Relaxed point defects in Mg2C (Fm-3m)

Each is one defect in a periodic cell, named by the atoms that it adds and removes. Nearby atoms may have rearranged, and its site needn't be the most stable one. Unless it was free, the lattice is the bulk crystal's, which may come from another functional.

One interstitial P atom (C20Mg40P, charge +2, atomic moments summing to 0.5 μB), relaxed in r2SCAN:
61
Lattice="-2.7109 5.4218 8.1327 8.1327 5.4218 2.7109 -8.1327 5.4218 -2.7109" pbc="T T T"
Mg -6.662 6.891 -1.22
C -2.73 2.727 0.023
C -5.418 5.422 0.028
C -0.009 5.42 0.048
C -2.73 8.114 0.027
Mg -4.078 4.062 1.372
Mg -1.38 4.096 1.368
Mg 1.293 4.096 1.397
Mg 3.98 4.064 1.417
Mg -1.38 6.746 1.369
Mg 1.295 6.746 1.396
Mg -6.769 6.767 1.439
Mg -4.079 6.78 1.374
Mg 3.981 6.779 1.416
Mg -4.125 9.49 1.389
Mg -1.467 9.37 1.479
Mg 1.471 9.374 1.487
C -2.732 5.422 2.731
C -5.414 8.127 2.749
C -2.697 10.845 2.713
C -0.011 2.718 2.751
C 2.668 5.42 2.753
C -0.011 8.126 2.75
Mg -9.336 9.317 3.979
Mg -1.401 4.073 4.076
Mg 1.323 4.05 4.098
Mg -4.048 6.773 4.07
Mg -1.403 6.773 4.076
Mg 1.322 6.791 4.097
Mg 4.007 6.774 4.1
Mg -6.683 9.49 4.105
Mg -4.014 9.5 4.085
Mg -1.311 9.506 4.133
Mg 1.366 9.497 4.149
Mg -4.015 12.187 4.084
Mg -1.314 12.182 4.133
Mg 6.664 6.893 4.187
C 0.066 5.421 5.447
C -2.692 8.257 5.432
C -5.392 10.842 5.446
C -2.694 13.428 5.435
C 2.72 8.135 5.458
C 0.03 10.844 5.481
C -2.706 5.422 6.221
Mg -4.21 6.946 6.692
Mg -1.199 6.952 6.689
Mg 1.451 6.77 6.816
Mg -6.72 9.494 6.794
Mg -4.025 9.542 6.797
Mg -1.349 9.544 6.836
Mg 1.361 9.472 6.825
Mg 4.084 9.492 6.782
Mg -4.025 12.14 6.799
Mg -1.349 12.145 6.835
Mg -6.72 12.191 6.793
Mg 1.362 12.211 6.827
P -2.704 5.421 8.097
C 0.012 8.146 8.17
C 2.645 10.839 8.192
C 0.012 13.54 8.168
Mg 3.919 9.312 9.402

One interstitial P atom (C48Mg96P, charge +1, atomic moments summing to 1.1 μB), loosely relaxed in r2SCAN:
145
Lattice="5.4218 -10.8435 -5.4218 -5.4218 -5.4218 -10.8435 2.7109 10.8435 -8.1327" pbc="T T T"
P 2.707 -5.419 -24.354
C 2.704 -2.693 -21.673
Mg 1.344 -9.482 -20.332
Mg 1.352 -6.768 -20.275
Mg 1.354 -4.066 -20.275
Mg 4.057 -4.068 -20.273
Mg 1.35 -1.349 -20.332
C -0.004 -8.119 -18.971
C 2.705 -5.417 -18.951
C -0.007 -2.72 -18.972
C 5.414 -2.714 -18.973
C 2.697 -0.001 -18.986
C 0.015 2.688 -18.977
Mg 1.332 -12.108 -17.626
Mg 1.343 -9.438 -17.618
Mg 1.348 -6.751 -17.589
Mg -1.362 -4.077 -17.623
Mg 1.345 -4.055 -17.59
Mg 4.059 -4.067 -17.589
Mg -1.359 -1.389 -17.617
Mg 1.345 -1.35 -17.622
Mg 4.044 -1.356 -17.628
Mg -1.363 1.291 -17.629
Mg 1.35 1.355 -17.622
Mg -1.237 3.946 -17.51
C -0.007 -10.8 -16.258
C 2.702 -8.12 -16.256
C 0.001 -5.413 -16.268
C 2.69 -2.714 -16.257
C -0.02 -0.005 -16.265
C 5.286 -0.001 -16.287
C -2.718 2.698 -16.251
C 2.696 2.716 -16.268
Mg 6.624 -1.505 -15.024
Mg -1.358 -12.133 -14.916
Mg 1.345 -12.131 -14.916
Mg -1.359 -9.451 -14.907
Mg 1.352 -9.449 -14.904
Mg -1.347 -6.759 -14.916
Mg 1.355 -6.757 -14.894
Mg 4.061 -6.778 -14.895
Mg -1.35 -4.056 -14.915
Mg 1.355 -4.059 -14.895
Mg 4.063 -4.069 -14.896
Mg 1.306 -1.354 -14.908
Mg -1.381 -1.348 -14.908
Mg 3.973 -1.346 -14.915
Mg 3.973 1.346 -14.917
Mg -1.381 1.36 -14.906
Mg 1.304 1.359 -14.91
Mg -1.366 4.075 -14.852
Mg 1.351 4.067 -14.912
C 2.706 -10.839 -13.555
C 0.012 -8.125 -13.551
C -2.588 -5.418 -13.572
C -0.002 -2.701 -13.551
C 5.399 -2.732 -13.554
C -2.721 0.019 -13.554
C 5.392 2.731 -13.556
C 2.701 5.412 -13.568
C 2.719 -5.419 -13.544
C 2.664 0.002 -13.548
C -0.019 2.712 -13.55
Mg -3.921 -6.924 -12.31
Mg -3.923 -3.917 -12.309
Mg 1.349 -12.194 -12.199
Mg -1.358 -9.488 -12.202
Mg 1.35 -9.489 -12.202
Mg 4.06 -9.49 -12.208
Mg -1.27 -6.765 -12.204
Mg 1.401 -6.778 -12.193
Mg 4.088 -6.78 -12.197
Mg -1.273 -4.073 -12.204
Mg 1.398 -4.064 -12.192
Mg 4.084 -4.07 -12.192
Mg -1.379 -1.352 -12.201
Mg 1.313 -1.355 -12.197
Mg 3.996 -1.353 -12.204
Mg 3.993 1.347 -12.207
Mg -1.382 1.356 -12.198
Mg 1.311 1.352 -12.195
Mg -1.363 4.064 -12.166
Mg 1.347 4.059 -12.201
Mg 4.055 4.063 -12.2
Mg 1.349 6.756 -12.208
Mg 6.649 -1.477 -12.088
Mg 6.648 1.479 -12.089
C 5.427 -5.42 -10.856
C 2.705 8.004 -10.867
C 2.719 -8.134 -10.843
C 0.037 -5.42 -10.835
C -2.698 -2.686 -10.843
C 2.71 -2.711 -10.842
C -0.018 -0.002 -10.843
C 5.397 -0.003 -10.829
C 2.697 2.694 -10.845
C -0.012 5.402 -10.835
C 5.421 5.413 -10.848
Mg 1.335 -9.488 -9.498
Mg 4.068 -9.503 -9.51
Mg -1.297 -6.77 -9.495
Mg 1.387 -6.777 -9.484
Mg 4.074 -6.766 -9.494
Mg -1.296 -4.07 -9.495
Mg 1.383 -4.068 -9.483
Mg 4.075 -4.067 -9.484
Mg -1.362 -1.352 -9.49
Mg 1.347 -1.366 -9.49
Mg 4.057 -1.365 -9.487
Mg 1.347 1.327 -9.489
Mg 4.057 1.332 -9.487
Mg -1.362 1.353 -9.491
Mg 1.347 4.016 -9.49
Mg 4.062 4.02 -9.49
Mg 1.361 6.685 -9.495
Mg 4.054 6.69 -9.497
Mg -3.951 -3.941 -9.376
C 5.417 -8.008 -8.153
C -2.701 -5.42 -8.12
C 2.711 -5.406 -8.132
C -0.002 -2.713 -8.135
C 2.703 -0.01 -8.133
C -0.002 2.694 -8.132
C 2.71 5.378 -8.129
Mg 3.911 -9.342 -6.892
Mg 1.344 -6.778 -6.779
Mg 4.066 -6.691 -6.78
Mg -1.36 -4.069 -6.778
Mg 1.345 -4.073 -6.78
Mg 4.054 -4.022 -6.775
Mg -1.362 -1.358 -6.786
Mg 1.351 -1.369 -6.784
Mg 4.062 -1.338 -6.778
Mg 1.351 1.334 -6.784
Mg 1.36 4.028 -6.78
Mg 1.364 6.711 -6.786
C 2.705 -2.702 -5.423
C -0.007 -0.006 -5.421
C 2.704 2.701 -5.422
Mg 1.35 -4.082 -4.078
Mg -1.355 -1.35 -4.088
Mg 1.338 -1.347 -4.083
Mg 1.338 1.342 -4.081
Mg 1.351 4.079 -4.075
C -0.006 -0.002 -1.795

One interstitial P atom (C48Mg96P, charge +3), loosely relaxed in r2SCAN:
145
Lattice="5.4218 -10.8435 -5.4218 -5.4218 -5.4218 -10.8435 2.7109 10.8435 -8.1327" pbc="T T T"
Mg 1.331 -9.483 -20.333
Mg 1.347 -6.768 -20.287
Mg 1.35 -4.074 -20.288
Mg 4.05 -4.066 -20.284
Mg 1.344 -1.361 -20.331
C 2.698 -5.415 -18.959
C -0.008 -2.723 -18.982
Mg 1.338 -12.084 -17.616
Mg 1.338 -9.423 -17.627
Mg 1.343 -6.748 -17.598
Mg -1.368 -4.077 -17.637
Mg 1.336 -4.051 -17.6
Mg 4.045 -4.073 -17.599
Mg -1.36 -1.391 -17.626
Mg 1.343 -1.351 -17.625
Mg 4.045 -1.375 -17.641
Mg -1.366 1.289 -17.629
Mg 1.349 1.351 -17.623
Mg -1.241 3.945 -17.529
C -0.012 -10.799 -16.266
C 2.7 -8.116 -16.267
C -0.014 -5.412 -16.263
C 2.69 -2.706 -16.265
C -0.026 -0.003 -16.274
C 5.335 0.001 -16.28
C -2.723 2.711 -16.278
C 2.694 2.714 -16.272
Mg 6.584 -1.543 -15.036
Mg -1.362 -12.134 -14.917
Mg 1.341 -12.125 -14.918
Mg -1.353 -9.455 -14.915
Mg 1.359 -9.443 -14.919
Mg -1.349 -6.773 -14.935
Mg 1.355 -6.753 -14.902
Mg 4.06 -6.781 -14.906
Mg 1.35 -4.059 -14.9
Mg 4.056 -4.075 -14.907
Mg -1.355 -4.038 -14.932
Mg 1.293 -1.354 -14.92
Mg 3.947 -1.357 -14.901
Mg -1.384 -1.341 -14.921
Mg -1.388 1.365 -14.915
Mg 1.286 1.356 -14.917
Mg 3.944 1.356 -14.903
Mg -1.377 4.077 -14.864
Mg 1.337 4.063 -14.91
C -0.01 -13.549 -13.566
C 2.701 -10.838 -13.57
C 0.007 -8.117 -13.558
C -2.645 -5.42 -13.564
C 2.723 -5.418 -13.553
C -0.011 -2.708 -13.561
C 5.398 -2.737 -13.559
C -2.736 0.018 -13.567
C 2.658 0.001 -13.56
C -0.028 2.715 -13.563
Mg -3.882 -6.962 -12.326
Mg -3.885 -3.876 -12.326
Mg 1.356 -12.192 -12.209
Mg -1.351 -9.487 -12.21
Mg 1.357 -9.486 -12.213
Mg 4.063 -9.491 -12.236
Mg -1.247 -6.771 -12.194
Mg 1.412 -6.774 -12.202
Mg 4.091 -6.785 -12.211
Mg -1.253 -4.062 -12.195
Mg 1.404 -4.066 -12.204
Mg 4.078 -4.076 -12.195
Mg 1.311 -1.357 -12.21
Mg 3.991 -1.356 -12.205
Mg -1.376 -1.345 -12.221
Mg 3.985 1.345 -12.209
Mg -1.388 1.361 -12.209
Mg 1.305 1.353 -12.209
Mg -1.369 4.063 -12.181
Mg 1.339 4.06 -12.204
Mg 4.045 4.062 -12.203
Mg 1.326 6.761 -12.22
Mg 6.645 -1.481 -12.107
Mg 6.641 1.478 -12.109
C -0.004 -10.844 -10.851
C -2.694 -8.155 -10.851
C -2.701 -2.685 -10.856
C 2.711 -2.714 -10.854
C -0.024 -0.006 -10.863
C 5.407 -0.004 -10.861
C 2.696 2.693 -10.858
C 5.416 5.417 -10.85
C 2.706 8.06 -10.853
C 2.703 -13.552 -10.849
C 2.721 -8.138 -10.849
C 0.034 -5.419 -10.844
C 5.425 -5.434 -10.849
C -0.007 5.41 -10.844
Mg 1.339 -9.469 -9.514
Mg 4.072 -9.506 -9.545
Mg -1.302 -6.769 -9.496
Mg 1.377 -6.77 -9.493
Mg 4.052 -6.771 -9.513
Mg -1.297 -4.069 -9.498
Mg 1.382 -4.062 -9.498
Mg 4.07 -4.069 -9.49
Mg 1.347 -1.364 -9.512
Mg 4.054 -1.372 -9.495
Mg -1.361 -1.348 -9.508
Mg 1.345 1.323 -9.509
Mg 4.054 1.33 -9.496
Mg -1.361 1.358 -9.511
Mg 1.344 4.004 -9.501
Mg 4.055 4.008 -9.494
Mg 1.348 6.662 -9.479
Mg 4.062 6.668 -9.481
Mg -3.953 -3.937 -9.396
C -0.002 -2.713 -8.15
C 2.705 -0.011 -8.153
C 5.41 -8.065 -8.142
C -2.715 -5.419 -8.146
C 2.713 -5.413 -8.138
C 5.412 -2.693 -8.138
C -0.003 2.693 -8.147
C 2.707 5.377 -8.137
Mg 3.863 -9.302 -6.905
Mg 1.339 -6.769 -6.787
Mg 4.053 -6.668 -6.766
Mg -1.363 -4.058 -6.788
Mg 1.342 -4.064 -6.791
Mg 4.053 -4.009 -6.782
Mg -1.359 -1.353 -6.813
Mg 1.351 -1.365 -6.814
Mg 4.057 -1.332 -6.791
Mg 1.349 1.334 -6.814
Mg 1.357 4.021 -6.793
Mg 1.366 6.706 -6.781
C 2.677 -8.108 -5.431
C -0.016 -5.415 -5.434
C 2.698 -2.697 -5.428
C -0.009 -0.006 -5.447
C 2.696 2.697 -5.43
Mg 1.365 -4.073 -4.095
Mg -1.35 -1.344 -4.123
Mg 1.336 -1.34 -4.119
Mg 1.332 1.338 -4.118
Mg 1.363 4.075 -4.093
C -0.01 0.003 -2.016
P -0.004 0.006 -0.125
